Relaxed point defects in Ba2Ge5Si3O18 (P-6)

Each is one defect in a periodic cell, named by the atoms that it adds and removes. Nearby atoms may have rearranged, and its site needn't be the most stable one. Unless it was free, the lattice is the bulk crystal's, which may come from another functional.

O in place of one Ge atom (Ba6Ge14O55Si9, charge -3, atomic moments summing to 0.9 μB), loosely relaxed in r2SCAN:
84
Lattice="0 0 9.7628 10.0387 5.7958 0 0 11.5916 0" pbc="T T T"
O 1.267 1.295 0.065
Ge 8.373 8.406 0.058
Ge 1.82 8.488 0.119
O 2.894 10.102 0.122
O 5.396 12.076 0.064
O 3.711 3.098 0.166
O 1.324 6.646 0.173
O 0.278 9.397 0.171
Ge 8.501 14.805 0.266
O 8.505 13.027 0.354
O 6.456 14.505 0.978
O 9.124 10.633 1.179
O 2.736 10.784 1.371
O 1.499 3.82 1.467
O 5.833 5.448 1.581
O 9.115 8.145 1.632
O 5.101 9.548 1.615
O 2.642 8.163 1.678
O 8.34 15.894 1.658
Ba 6.729 11.637 2.243
Ba 3.209 5.716 2.33
Ba 0.359 11.653 2.273
Ge 6.702 4.047 2.52
Ge 9.967 9.587 2.501
Ge 3.509 9.567 2.586
O 5.03 3.733 3.321
O 0.663 5.286 3.403
O 4.241 11.116 3.432
O 7.392 14.096 3.443
O 4.257 8.226 3.616
O 8.384 9.731 3.566
O 0.689 2.546 3.66
O 1.964 9.781 3.651
O 7.345 5.172 3.822
O 9.641 15.012 4.577
O 1.445 7.354 4.749
Si 4.607 3.189 4.79
O 2.966 3.45 4.843
Si 0.407 6.071 4.791
Si 1.214 8.989 4.824
Si 3.808 11.858 4.79
O 2.293 12.499 4.76
O 8.931 12.492 4.845
Si 8.335 14.042 4.756
Si 1.673 2.426 4.923
O 8.149 7.382 4.946
Si 7.929 9.004 4.932
O 4.825 13.161 4.924
Si 5.012 8.21 5.02
Si 7.136 6.09 5.097
O 6.293 9.24 5.09
O 5.62 6.698 5.184
O 5.231 4.039 5.998
O 4.085 10.923 6.04
O 0.878 5.213 6.078
O 7.558 14.231 6.139
O 3.916 8.288 6.184
O 1.552 9.644 6.245
O 8.555 9.726 6.22
O 0.875 2.504 6.317
O 7.551 5.354 6.468
Ge 6.681 3.877 7.249
Ge 3.206 9.692 7.205
Ge 0.083 3.96 7.266
Ba 3.329 5.888 7.345
Ba 6.616 11.531 7.355
Ba 0.026 0.06 7.748
O 2.559 11.185 8.037
O 5.821 14.01 7.99
O 4.871 9.709 8.09
O 9.305 11.225 8.156
O 2.516 8.271 8.26
O 1.621 4.02 8.384
O 5.665 5.029 8.394
O 9.384 8.486 8.4
O 8.124 15.487 8.458
O 7.814 6.7 9.527
O 4.938 7.328 9.582
O 6.988 9.472 9.585
Ge 5.215 13.781 9.639
Ge 6.184 6.048 9.728
Ge 5.191 9.123 9.693
Ge 1.916 2.88 9.762
Ge 9.748 11.788 9.757

Ba in place of one O atom (Ba7Ge15O53Si9, charge +2), loosely relaxed in r2SCAN:
84
Lattice="0 0 9.7628 10.0387 5.7958 0 0 11.5916 0" pbc="T T T"
Ge 6.121 6.014 0
O 1.33 6.437 0.006
O 7.674 6.811 0.005
O 4.894 7.318 -0.001
Ge 1.769 8.178 0.001
Ge 8.391 8.467 0.005
O 0.271 9.069 0.001
Ge 5.258 9.054 0
O 4.682 12.408 0.001
O 8.359 12.876 0.006
Ge 5.189 14.137 0.002
O 1.601 3.864 1.442
O 9.43 8.137 1.417
O 4.811 9.927 1.438
O 9.162 10.773 1.404
O 2.319 11.129 1.415
O 6.238 14.099 1.4
O 8.291 15.701 1.41
O 5.77 5.164 1.476
O 2.658 8.324 1.483
Ge 0.054 3.8 2.503
Ge 6.732 3.917 2.519
Ba 3.323 5.8 2.47
Ge 3.317 9.741 2.507
Ba 6.729 11.592 2.455
Ba 10.032 5.806 3.145
O 5.163 3.869 3.532
O 0.798 5.197 3.528
O 4.117 8.382 3.538
O 8.503 9.612 3.524
O 4.104 11.092 3.521
O 7.549 14.146 3.531
O 0.819 2.483 3.57
O 7.467 5.279 3.555
O 1.772 9.693 3.559
Si 1.74 2.468 4.885
Si 4.651 3.173 4.883
O 3.015 3.466 4.884
Si 0.445 6 4.879
Si 7.037 6.085 4.88
O 5.542 6.704 4.88
O 1.511 7.283 4.878
O 8.167 7.311 4.88
Si 4.987 8.274 4.882
Si 1.304 8.894 4.88
Si 7.95 8.957 4.881
O 6.323 9.239 4.881
Si 3.796 11.877 4.881
O 2.256 12.479 4.884
O 8.979 12.456 4.882
O 4.849 13.14 4.88
Si 8.397 14.002 4.882
O 9.706 15.025 4.881
O 0.821 2.481 6.202
O 5.163 3.865 6.235
O 0.802 5.192 6.226
O 7.468 5.275 6.202
O 4.119 8.38 6.227
O 8.503 9.611 6.236
O 1.773 9.691 6.202
O 4.106 11.088 6.238
O 7.549 14.144 6.234
Ba 10.032 5.802 6.616
Ge 6.734 3.917 7.244
Ge 0.052 3.804 7.261
Ba 3.325 5.8 7.293
Ge 3.317 9.739 7.255
Ba 6.727 11.592 7.307
O 1.598 3.872 8.324
O 5.775 5.167 8.285
O 2.656 8.323 8.28
O 4.808 9.928 8.326
O 9.164 10.791 8.345
O 2.319 11.13 8.344
O 8.295 15.701 8.349
O 9.428 8.146 8.353
O 6.244 14.102 8.37
Ge 2.127 2.969 9.761
O 3.822 3.646 9.76
Ba 9.987 5.775 9.76
O 7.006 9.547 9.761
Ge 9.697 11.655 9.761
Ge 2.954 12.037 9.761
Ge 8.509 14.627 9.761

Si in place of one O atom (Ba6Ge15O53Si10, charge +2), loosely relaxed in r2SCAN:
84
Lattice="0 0 9.7628 10.0387 5.7958 0 0 11.5916 0" pbc="T T T"
Ge 5.241 9.01 0.025
Ge 8.69 14.587 0.019
Si 0.775 1.782 0.081
O 0.373 9.306 0.082
Ge 2.53 11.738 0.071
Ge 4.97 14.172 0.088
O 3.821 3.962 0.226
O 4.024 12.68 0.185
Ge 9.786 11.514 0.276
O 9.567 8.109 1.079
O 1.248 4.617 1.215
O 2.842 8.182 1.292
O 5.963 5.243 1.352
O 2.421 10.817 1.545
O 6.013 14.068 1.489
O 8.285 15.458 1.492
O 4.975 9.744 1.585
O 8.97 10.899 1.749
Ge 6.712 3.922 2.484
Ba 3.515 5.839 2.477
Ge 3.37 9.535 2.534
Ge 0.07 4.034 2.705
Ba 6.564 11.669 2.681
Ba 10.032 17.065 2.678
O 1.042 2.553 3.172
O 1.722 9.36 3.435
O 5.156 3.998 3.52
O 7.459 5.34 3.474
O 4.181 8.19 3.581
O 0.952 5.23 3.747
O 4.084 10.802 3.7
O 7.396 14.22 3.659
O 8.723 9.494 3.839
O 4.802 13.098 4.589
Si 1.746 2.429 4.652
O 2.235 12.458 4.72
O 8.945 12.483 4.693
Si 4.629 3.13 4.776
O 3.007 3.441 4.757
Si 7.083 5.957 4.913
Si 5.085 8.241 4.922
Si 1.274 8.903 4.903
O 6.448 9.162 4.906
Si 3.757 11.842 4.868
Si 8.333 14.002 4.929
Si 0.394 6.101 4.986
O 9.667 14.998 4.958
O 5.605 6.658 5.056
O 8.215 7.16 5.092
O 1.495 7.308 5.142
Si 8.046 8.789 5.109
O 0.726 2.613 5.879
O 1.872 9.84 6.049
O 7.431 4.935 6.098
O 5.099 3.666 6.203
O 4.248 8.529 6.254
O 4.133 11.273 6.329
O 7.519 13.901 6.323
O 0.433 5.399 6.419
O 8.47 9.368 6.588
Ba 3.476 5.999 7.149
Ba 9.861 17.093 7.062
Ge 0.217 3.79 7.175
Ge 3.323 9.844 7.242
Ge 6.621 15.285 7.259
Ba 6.706 11.533 7.485
O 1.85 4.037 8.008
O 2.615 8.369 8.15
O 5.768 5.071 8.196
O 2.234 11.039 8.255
O 9.973 7.852 8.401
O 5.924 13.956 8.397
O 8.151 15.473 8.37
O 4.677 10.06 8.511
O 9.327 10.195 8.835
O 7.85 6.8 9.25
O 1.176 6.567 9.409
Ge 8.439 8.507 9.404
O 5.026 7.276 9.527
Ge 6.295 5.999 9.577
O 6.994 9.465 9.627
Ge 2.108 3.6 9.72
Ge 1.764 8.236 9.664
O 8.506 12.803 9.715

Si in place of one O atom (Ba6Ge15O53Si10, charge -2), loosely relaxed in r2SCAN:
84
Lattice="0 0 9.7628 10.0387 5.7958 0 0 11.5916 0" pbc="T T T"
Ge 1.936 3.168 0.002
Ge 6.249 5.937 0.004
O 1.206 6.608 0.008
O 7.877 6.571 0.01
O 5.03 7.236 0.002
Ge 1.822 8.292 0.001
Ge 8.455 8.257 0.003
Ge 5.388 8.969 0.004
O 0.429 9.375 0.005
O 7.111 9.42 0.011
Ge 2.931 11.772 0.001
O 4.716 12.253 0.005
O 8.387 13.09 0.003
Ge 5.058 14.02 0
O 1.478 4.185 1.422
O 2.55 10.721 1.41
O 5.781 5.137 1.481
O 2.748 8.14 1.477
O 4.993 9.697 1.535
O 9.089 11.005 1.475
O 6.037 14.067 1.458
O 8.251 15.637 1.466
O 9.186 8.323 1.588
Ba 6.652 11.605 2.399
Ge 6.702 3.875 2.511
Ba 3.32 5.737 2.452
Ge 3.391 9.587 2.518
Ge 10.021 9.716 2.499
Ba 0.094 11.56 2.618
O 0.79 2.552 3.547
O 7.5 5.234 3.546
O 7.485 14.105 3.541
O 5.136 3.863 3.556
O 0.773 5.249 3.552
O 4.131 8.239 3.565
O 1.798 9.618 3.551
O 8.454 9.748 3.569
O 4.134 11.002 3.556
Si 1.664 2.442 4.885
Si 4.603 3.148 4.885
O 2.975 3.433 4.882
Si 0.413 6.049 4.882
Si 7.153 6.054 4.877
O 5.627 6.63 4.875
O 1.483 7.302 4.874
O 8.179 7.357 4.881
Si 5.032 8.162 4.883
Si 1.263 8.915 4.88
Si 7.937 8.992 4.879
O 6.296 9.197 4.883
Si 3.774 11.819 4.885
O 2.25 12.469 4.889
O 8.939 12.465 4.882
O 4.812 13.113 4.886
Si 8.36 14.003 4.881
O 9.667 14.996 4.886
O 0.791 2.562 6.222
O 5.131 3.861 6.218
O 7.494 5.232 6.208
O 0.778 5.258 6.216
O 4.14 8.227 6.207
O 1.805 9.607 6.212
O 8.459 9.755 6.182
O 4.134 10.994 6.211
O 7.48 14.104 6.218
Ba 0.089 11.552 7.091
Ge 6.703 3.876 7.252
Ba 3.321 5.728 7.325
Ge 3.395 9.575 7.25
Ge 10.015 9.724 7.266
Ba 6.646 11.607 7.353
O 9.167 8.334 8.172
O 4.999 9.692 8.231
O 5.789 5.138 8.287
O 2.748 8.128 8.289
O 9.077 11.018 8.276
O 6.044 14.066 8.309
O 8.261 15.636 8.285
O 1.454 4.206 8.365
O 2.554 10.699 8.368
Si 0.987 1.187 9.708
O 3.734 3.608 9.757
Ge 9.616 11.768 9.758
Ge 8.722 14.822 9.759

Si in place of one O atom (Ba6Ge15O53Si10, charge -4), loosely relaxed in r2SCAN:
84
Lattice="0 0 9.7628 10.0387 5.7958 0 0 11.5916 0" pbc="T T T"
O 3.688 4.018 0.047
Ge 8.385 8.324 0.018
Ge 5.248 9.362 0.002
Ge 1.939 8.499 0.131
O 5.239 11.324 0.1
Ge 8.76 14.77 0.091
O 0.438 9.481 0.216
Ge 9.861 11.654 0.171
O 3.156 9.949 0.597
Si 1.709 1.147 0.911
O 1.03 4.37 1.028
O 5.933 14.135 1.349
O 5.792 5.294 1.466
O 9.092 8.359 1.63
O 8.956 11.147 1.632
O 8.208 15.571 1.565
O 2.56 7.957 1.724
O 5.269 9.248 1.806
Ba 3.253 5.597 2.318
Ba 6.546 11.693 2.413
Ge 6.561 3.881 2.455
Ge 3.526 9.375 2.469
Ge 9.855 9.788 2.541
Ba 9.782 5.775 2.87
O 3.986 11.081 3.166
O 0.772 2.694 3.508
O 4.972 3.874 3.47
O 0.793 5.3 3.494
O 1.848 9.707 3.471
O 7.301 5.198 3.627
O 7.296 14.125 3.612
O 4.08 8.115 3.694
O 8.416 9.786 3.745
Si 3.69 11.786 4.601
O 9.628 15.027 4.643
O 2.188 12.464 4.718
O 4.733 13.08 4.695
Si 1.626 2.428 4.844
Si 4.574 3.125 4.841
Si 0.407 6.085 4.845
O 8.124 7.319 4.839
Si 1.239 9.007 4.793
O 8.924 12.484 4.789
Si 8.331 14.023 4.836
O 1.419 7.379 4.892
O 2.943 3.397 4.968
Si 7.098 6.015 4.987
Si 4.962 8.102 5.016
Si 7.877 8.946 4.996
O 6.243 9.119 5.007
O 5.589 6.587 5.137
O 4.13 10.789 5.761
O 5.256 3.795 6.12
O 1.673 9.758 6.145
O 0.694 2.438 6.154
O 0.699 5.22 6.159
O 3.938 8.177 6.229
O 7.621 5.227 6.279
O 7.644 14.121 6.281
O 8.404 9.585 6.377
Ge 3.368 9.713 7.132
Ge 0.039 3.837 7.28
Ge 6.772 15.475 7.297
Ba 3.273 5.934 7.547
Ba 6.83 11.606 7.604
Ba 0.206 11.585 7.698
O 5.003 9.626 7.996
O 2.864 11.272 7.98
O 1.672 3.921 8.132
O 5.813 5.226 8.233
O 2.51 8.45 8.228
O 6.1 14.142 8.345
O 9.483 8.247 8.41
O 9.292 10.882 8.442
O 8.305 15.649 8.405
O 1.336 6.73 9.649
O 4.964 7.446 9.59
O 7.091 9.478 9.561
Ge 3.478 11.835 9.615
Ge 4.822 14.075 9.647
Ge 2.02 3.186 9.747
Ge 6.136 6.122 9.714
O 8.585 13.029 9.729
O 7.837 6.625 9.761

Si in place of one O atom (Ba6Ge15O53Si10, charge -1, atomic moments summing to 0.5 μB), loosely relaxed in r2SCAN:
84
Lattice="0 0 9.7628 10.0387 5.7958 0 0 11.5916 0" pbc="T T T"
Ge 1.939 3.254 0.001
Ge 6.236 5.936 0.006
O 1.213 6.588 0.011
O 7.861 6.586 0.012
O 5.018 7.238 0.002
Ge 1.795 8.279 0.004
Ge 8.418 8.276 0.005
Ge 5.359 8.972 0.002
O 0.418 9.377 0.009
O 7.09 9.431 0.012
O 8.382 13.074 0.008
O 1.531 4.18 1.471
O 5.765 5.133 1.48
O 2.736 8.186 1.473
O 9.302 8.296 1.519
O 4.964 9.728 1.518
O 2.531 10.789 1.452
O 9.105 10.958 1.458
O 6.034 14.056 1.467
O 8.226 15.632 1.456
Ba 6.677 11.593 2.422
Ge 0.001 3.912 2.516
Ge 6.683 3.869 2.515
Ba 3.336 5.79 2.494
Ge 3.385 9.613 2.53
Ba 0.015 11.514 2.603
O 0.795 2.528 3.544
O 7.485 5.227 3.545
O 7.485 14.104 3.536
O 5.122 3.865 3.555
O 0.772 5.252 3.552
O 4.132 8.259 3.564
O 1.788 9.632 3.55
O 8.461 9.697 3.55
O 4.146 11.009 3.556
Si 1.668 2.425 4.888
Si 4.595 3.148 4.887
O 2.966 3.428 4.884
Si 7.13 6.043 4.877
Si 0.41 6.053 4.881
O 5.609 6.634 4.874
O 1.482 7.306 4.871
O 8.18 7.327 4.879
Si 5.03 8.177 4.883
Si 1.263 8.918 4.878
Si 7.947 8.963 4.876
O 6.31 9.194 4.882
Si 3.779 11.824 4.884
O 2.251 12.456 4.891
O 8.937 12.469 4.881
O 4.814 13.116 4.889
Si 8.354 14.009 4.878
O 9.664 15.012 4.882
O 0.803 2.536 6.237
O 5.117 3.864 6.222
O 7.482 5.227 6.21
O 0.779 5.259 6.212
O 4.141 8.244 6.21
O 1.793 9.619 6.211
O 8.468 9.705 6.194
O 4.146 10.995 6.205
O 7.477 14.105 6.214
Ba 0.017 11.512 7.127
Ge 6.689 3.87 7.246
Ge 3.386 9.6 7.236
Ge 10.031 9.718 7.248
Ba 3.34 5.778 7.29
Ba 6.666 11.596 7.32
O 9.28 8.309 8.241
O 4.969 9.722 8.245
O 1.499 4.209 8.32
O 5.781 5.134 8.29
O 2.732 8.176 8.294
O 2.532 10.772 8.316
O 9.089 10.98 8.285
O 6.054 14.056 8.303
O 8.246 15.623 8.288
Si 1.015 1.229 9.74
O 3.738 3.572 9.744
Ge 2.986 11.726 9.761
Ge 9.613 11.763 9.757
O 4.748 12.235 9.759
Ge 5.083 14.008 9.76
Ge 8.713 14.808 9.76

Si in place of one O atom (Ba6Ge15O53Si10, charge -3, atomic moments summing to 0.4 μB), loosely relaxed in r2SCAN:
84
Lattice="0 0 9.7628 10.0387 5.7958 0 0 11.5916 0" pbc="T T T"
Ge 8.406 8.316 0.005
O 3.684 3.984 0.113
Ge 1.922 8.519 0.129
O 5.254 11.318 0.117
Ge 8.751 14.773 0.109
O 0.425 9.515 0.198
Ge 9.856 11.67 0.178
O 3.125 9.988 0.608
Si 1.678 1.137 0.877
O 1.059 4.375 1.04
O 5.967 14.129 1.344
O 5.806 5.299 1.467
O 9.111 8.346 1.619
O 8.965 11.125 1.633
O 8.219 15.577 1.587
O 2.566 7.98 1.709
O 5.262 9.253 1.793
Ba 3.274 5.643 2.36
Ba 6.569 11.687 2.449
Ge 6.562 3.882 2.463
Ge 3.522 9.39 2.467
Ge 9.87 9.778 2.545
Ba 9.75 5.76 2.91
O 3.966 11.111 3.149
O 0.842 2.673 3.439
O 4.96 3.861 3.449
O 0.8 5.288 3.503
O 1.84 9.711 3.468
O 7.284 5.195 3.647
O 7.291 14.128 3.622
O 4.086 8.142 3.696
O 8.46 9.755 3.773
Si 3.687 11.795 4.602
O 2.182 12.465 4.704
O 4.732 13.083 4.691
O 9.624 15.032 4.659
Si 1.636 2.434 4.824
Si 4.576 3.127 4.833
Si 0.404 6.082 4.847
Si 1.236 9.004 4.789
O 8.922 12.483 4.788
Si 8.327 14.021 4.844
O 8.124 7.3 4.862
O 1.418 7.377 4.891
O 2.947 3.401 4.97
Si 7.076 6.01 5.006
Si 4.963 8.123 5.022
Si 7.888 8.929 5.019
O 6.256 9.127 5.013
O 5.574 6.6 5.151
O 4.114 10.806 5.772
O 0.672 2.448 6.11
O 5.264 3.811 6.098
O 1.663 9.767 6.141
O 0.688 5.225 6.168
O 3.933 8.206 6.231
O 7.607 5.223 6.298
O 7.643 14.115 6.292
O 8.401 9.548 6.417
Ge 3.342 9.735 7.131
Ge 0.051 3.83 7.272
Ge 6.745 15.455 7.298
Ba 3.286 5.974 7.527
Ba 0.099 11.532 7.574
Ba 6.854 11.601 7.589
O 4.968 9.671 8.009
O 2.802 11.305 7.993
O 1.714 3.899 8.089
O 5.789 5.197 8.247
O 2.502 8.471 8.231
O 6.047 14.109 8.318
O 8.262 15.631 8.425
O 9.584 8.223 8.455
O 9.316 10.851 8.465
O 7.11 9.461 9.524
O 1.325 6.748 9.649
O 4.995 7.45 9.567
Ge 3.501 11.779 9.608
Ge 2.011 3.239 9.72
Ge 6.152 6.111 9.708
O 7.858 6.616 9.723
O 8.58 13.03 9.741
Ge 4.837 14.056 9.672
Ge 5.28 9.344 9.754

Ge in place of one O atom (Ba6Ge16O53Si9, charge +2), loosely relaxed in r2SCAN:
84
Lattice="0 0 9.7628 10.0387 5.7958 0 0 11.5916 0" pbc="T T T"
Ge 0.8 1.222 0.001
Ge 2.066 3.243 0
O 3.804 3.667 0.002
O 1.238 6.536 0.003
O 7.803 6.653 -0.001
Ge 1.719 8.255 0
Ge 8.403 8.316 0.001
Ge 5.341 8.899 -0.001
O 7.046 9.424 0
Ge 3.557 11.094 0.001
Ge 9.632 11.691 0
O 4.728 12.368 0.008
O 8.421 13.016 -0.001
Ge 5.125 14.097 0
Ge 8.668 14.781 0.001
O 9.585 8.141 1.331
O 4.703 9.973 1.261
O 9.103 10.775 1.403
O 2.455 11.04 1.407
O 1.591 4.122 1.472
O 5.75 5.14 1.48
O 2.686 8.31 1.462
O 6.073 14.057 1.461
O 8.204 15.637 1.456
Ge 0.084 3.878 2.536
Ge 6.656 3.866 2.525
Ba 3.35 5.829 2.519
Ba 6.732 11.657 2.498
Ge 3.255 9.717 2.567
Ba 9.913 17.251 2.758
O 0.812 2.486 3.53
O 5.091 3.869 3.539
O 0.768 5.268 3.54
O 4.166 8.397 3.519
O 8.513 9.57 3.509
O 4.128 11.043 3.535
O 7.467 14.099 3.539
O 7.411 5.23 3.554
O 1.715 9.686 3.558
Si 1.685 2.396 4.882
Si 4.579 3.155 4.879
O 2.949 3.424 4.881
Si 7.042 6.048 4.882
Si 0.407 6.059 4.881
O 5.548 6.709 4.883
O 1.466 7.334 4.881
O 8.159 7.276 4.881
Si 5.025 8.281 4.882
Si 1.206 8.936 4.882
Si 7.982 8.913 4.882
O 6.356 9.241 4.882
Si 3.778 11.858 4.881
O 2.245 12.435 4.882
O 8.92 12.454 4.882
O 4.828 13.123 4.878
Si 8.327 13.998 4.882
O 9.619 15.027 4.882
O 0.812 2.484 6.234
O 5.093 3.87 6.217
O 7.412 5.23 6.209
O 0.768 5.265 6.22
O 4.166 8.398 6.244
O 1.716 9.686 6.206
O 4.128 11.044 6.227
O 7.469 14.097 6.226
O 8.513 9.568 6.256
Ba 9.912 17.249 7.009
Ge 0.085 3.878 7.227
Ge 6.654 3.864 7.237
Ba 3.349 5.83 7.239
Ge 3.256 9.719 7.196
Ba 6.735 11.655 7.263
O 1.592 4.122 8.29
O 5.747 5.138 8.28
O 2.687 8.311 8.301
O 6.065 14.053 8.297
O 8.198 15.636 8.311
O 9.586 8.142 8.434
O 9.105 10.777 8.358
O 2.456 11.042 8.356
O 4.703 9.975 8.502
Ge 6.223 5.896 9.76
O 4.966 7.213 9.76
O 0.37 9.369 9.76

Ge in place of one O atom (Ba6Ge16O53Si9, charge -2), loosely relaxed in r2SCAN:
84
Lattice="0 0 9.7628 10.0387 5.7958 0 0 11.5916 0" pbc="T T T"
Ge 1.925 3.171 0.014
Ge 6.244 5.942 0.015
O 1.2 6.612 0.015
O 7.866 6.587 0.011
Ge 1.817 8.296 0.022
Ge 8.442 8.276 0.002
Ge 5.381 8.974 0.001
O 0.425 9.379 0.029
O 7.1 9.439 0.013
O 4.739 12.247 0.001
O 8.382 13.101 0.025
O 2.559 10.696 1.378
O 1.493 4.176 1.451
O 5.762 5.157 1.496
O 2.747 8.127 1.494
O 4.996 9.684 1.544
O 9.093 10.998 1.46
O 6.018 14.082 1.456
O 8.228 15.663 1.45
O 9.178 8.325 1.586
Ba 6.655 11.612 2.368
Ge 6.691 3.885 2.51
Ba 3.306 5.741 2.496
Ge 3.391 9.587 2.519
Ge 10.012 9.714 2.499
Ba 0.083 11.561 2.641
O 7.495 5.238 3.548
O 1.794 9.63 3.545
O 4.126 11.023 3.536
O 7.486 14.107 3.524
O 0.767 2.55 3.561
O 5.136 3.867 3.568
O 0.752 5.241 3.564
O 4.121 8.253 3.586
O 8.429 9.747 3.551
Si 1.656 2.449 4.89
Si 4.596 3.152 4.894
O 2.967 3.438 4.877
Si 0.404 6.053 4.889
Si 7.145 6.06 4.878
O 5.62 6.634 4.874
O 1.475 7.305 4.853
O 8.171 7.364 4.886
Si 5.025 8.165 4.898
Si 1.257 8.918 4.868
Si 7.93 8.999 4.873
O 6.288 9.201 4.9
Si 3.767 11.824 4.877
O 2.244 12.476 4.894
O 8.93 12.469 4.885
O 4.805 13.117 4.894
Si 8.352 14.008 4.87
O 9.66 14.999 4.875
O 0.794 2.578 6.235
O 5.118 3.866 6.23
O 7.482 5.239 6.211
O 0.782 5.275 6.228
O 4.137 8.216 6.227
O 1.798 9.598 6.205
O 8.468 9.776 6.161
O 4.133 10.979 6.188
O 7.465 14.113 6.201
Ba 0.085 11.56 7.046
Ge 3.384 9.576 7.246
Ge 6.701 3.878 7.252
Ge 10.004 9.74 7.269
Ba 6.634 11.611 7.332
Ba 3.313 5.731 7.366
O 9.134 8.357 8.162
O 4.984 9.708 8.235
O 5.792 5.128 8.304
O 2.737 8.145 8.306
O 2.552 10.727 8.337
O 9.058 11.048 8.259
O 6.049 14.064 8.306
O 8.272 15.631 8.269
O 1.422 4.226 8.394
Ge 0.938 1.146 9.703
O 3.726 3.609 9.733
O 5.025 7.24 9.745
Ge 9.608 11.776 9.748
Ge 2.953 11.769 9.75
Ge 5.052 14.023 9.752
Ge 8.717 14.832 9.757

Ge in place of one O atom (Ba6Ge16O53Si9, charge -4), loosely relaxed in r2SCAN:
84
Lattice="0 0 9.7628 10.0387 5.7958 0 0 11.5916 0" pbc="T T T"
Ge 6.268 5.94 0.016
Ge 9.405 11.714 0.023
O 8.266 13.122 0.039
O 1.048 6.708 0.074
O 4.912 7.13 0.135
Ge 8.047 8.654 0.079
Ge 5.603 8.824 0.083
O 7.768 10.522 0.07
Ge 2.936 11.685 0.088
Ge 5.038 14.001 0.064
O 7.849 6.666 0.176
O 5.66 4.925 1.335
O 8.113 15.617 1.338
O 1.547 4 1.385
O 2.639 8.354 1.391
O 9.127 8.49 1.518
O 4.983 9.767 1.477
O 5.862 13.946 1.626
O 2.7 11.154 1.797
O 9.401 11.304 1.769
Ba 3.215 5.876 2.096
Ba 9.986 5.891 2.246
Ba 6.787 11.542 2.43
Ge 6.637 3.832 2.486
Ge 0.064 3.95 2.496
Ge 3.368 9.639 2.536
O 7.409 5.341 3.352
O 4.118 8.156 3.404
O 0.84 2.473 3.49
O 1.031 5.209 3.568
O 1.751 9.595 3.597
O 7.562 14.179 3.551
O 5.154 3.867 3.67
O 8.632 9.763 3.705
O 4.157 10.734 3.924
Si 7.058 6.04 4.748
Si 4.998 8.191 4.74
O 6.315 9.157 4.673
Si 0.506 6.028 4.836
O 5.56 6.641 4.844
O 9.028 12.46 4.781
Si 1.61 2.399 4.901
Si 4.57 3.074 4.932
O 8.131 7.314 4.886
Si 7.939 8.973 4.902
O 4.763 13.036 4.912
Si 8.39 13.973 4.912
O 2.946 3.352 4.974
O 1.52 7.321 4.999
Si 1.297 8.939 4.981
O 2.21 12.425 4.989
O 9.683 14.986 5.044
Si 3.725 11.746 5.088
O 7.391 5.083 5.983
O 4.116 8.342 6.05
O 0.795 5.117 6.098
O 0.607 2.546 6.153
O 7.445 14.007 6.217
O 5.071 3.71 6.323
O 1.832 9.704 6.302
O 8.288 9.705 6.279
O 4.018 11.117 6.559
Ba 9.883 5.776 6.684
Ba 3.287 5.611 7.22
Ge 6.69 15.451 7.24
Ge 9.923 9.787 7.284
Ge 3.469 9.463 7.361
Ba 6.666 11.616 7.578
O 9.309 11.378 8.024
O 2.638 7.917 8.079
O 8.313 15.647 8.143
O 5.88 5.262 8.188
O 5.168 9.425 8.209
O 1.432 4.17 8.316
O 9.091 8.519 8.378
O 6.166 14.175 8.489
O 2.809 10.079 8.991
Ge 0.954 1.038 9.236
O 3.677 3.522 9.627
Ge 1.798 8.355 9.599
Ge 1.865 3.049 9.652
O 0.373 9.434 9.737
O 4.707 12.241 9.683
Ge 8.695 14.815 9.656

Ge in place of one O atom (Ba6Ge16O53Si9, charge +3, atomic moments summing to 0.7 μB), loosely relaxed in r2SCAN:
84
Lattice="0 0 9.7628 10.0387 5.7958 0 0 11.5916 0" pbc="T T T"
Ge 0.826 1.447 0.004
Ge 2.158 3.446 0.001
O 3.878 3.722 0.01
O 1.231 6.507 0
Ge 1.718 8.233 0
O 7.025 9.421 -0.001
Ge 3.507 11.097 0.003
Ge 9.618 11.678 -0.001
O 4.633 12.406 0.03
O 8.405 12.987 -0.001
Ge 8.661 14.758 0.007
O 9.626 8.099 1.281
O 4.671 9.988 1.252
O 9.121 10.711 1.385
O 2.402 11.031 1.406
O 1.633 4.103 1.527
O 5.767 5.143 1.484
O 2.68 8.297 1.465
O 6.093 14.048 1.457
O 8.215 15.624 1.461
Ge 6.664 3.862 2.529
Ba 6.706 11.656 2.52
Ge 0.08 3.889 2.581
Ba 3.41 5.874 2.59
Ge 3.237 9.717 2.565
Ba 9.921 17.218 2.766
O 0.804 2.486 3.53
O 5.092 3.859 3.533
O 0.771 5.28 3.54
O 4.169 8.406 3.518
O 8.508 9.555 3.506
O 4.109 11.043 3.529
O 7.466 14.092 3.541
O 7.41 5.225 3.561
O 1.708 9.679 3.56
Si 1.686 2.393 4.881
Si 4.579 3.145 4.873
O 2.947 3.421 4.877
Si 7.038 6.042 4.887
Si 0.407 6.073 4.881
O 5.542 6.714 4.885
O 1.477 7.332 4.883
O 8.157 7.267 4.883
Si 5.026 8.294 4.882
Si 1.203 8.932 4.885
Si 7.976 8.898 4.882
O 6.359 9.249 4.884
Si 3.763 11.854 4.877
O 2.229 12.431 4.878
O 8.92 12.452 4.884
O 4.821 13.113 4.874
Si 8.325 13.997 4.882
O 9.617 15.025 4.884
O 0.809 2.482 6.236
O 5.093 3.866 6.208
O 7.409 5.226 6.214
O 0.774 5.274 6.219
O 4.168 8.411 6.245
O 1.707 9.678 6.211
O 4.109 11.047 6.229
O 7.469 14.092 6.226
O 8.512 9.552 6.257
Ba 9.912 17.205 7.024
Ge 0.085 3.887 7.182
Ge 6.65 3.855 7.232
Ba 3.406 5.879 7.164
Ge 3.241 9.724 7.199
Ba 6.716 11.649 7.228
O 1.639 4.103 8.235
O 5.747 5.132 8.277
O 2.694 8.305 8.307
O 6.054 14.031 8.278
O 8.184 15.619 8.323
O 9.125 10.712 8.375
O 2.41 11.043 8.358
O 9.633 8.102 8.485
O 4.679 10.001 8.506
O 0.363 9.343 9.748
Ge 6.227 5.889 9.756
O 7.824 6.633 9.752
O 4.981 7.215 9.756
Ge 8.368 8.311 9.762
Ge 5.309 8.909 9.757
Ge 5.155 14.085 9.761
